Relaxed crystal structures

Al5Sb3Te3 (Cm), relaxed in r2SCAN+rVV10:
{"group": "Cm", "cell": {"a": 7.408, "b": 12.838, "c": 7.424, "beta": 109.53}, "sites": [["Al", "4b", 0, 0.3393, 0], ["Al", "2a", 0.494, 0, 0.532], ["Al", "4b", 0.4968, 0.334, 0.5191], ["Sb", "4b", 0.1152, 0.334, 0.3839], ["Sb", "2a", 0.6644, 0, 0.9018], ["Te", "2a", 0.1125, 0, 0.3732], ["Te", "4b", 0.6175, 0.342, 0.8972]]}
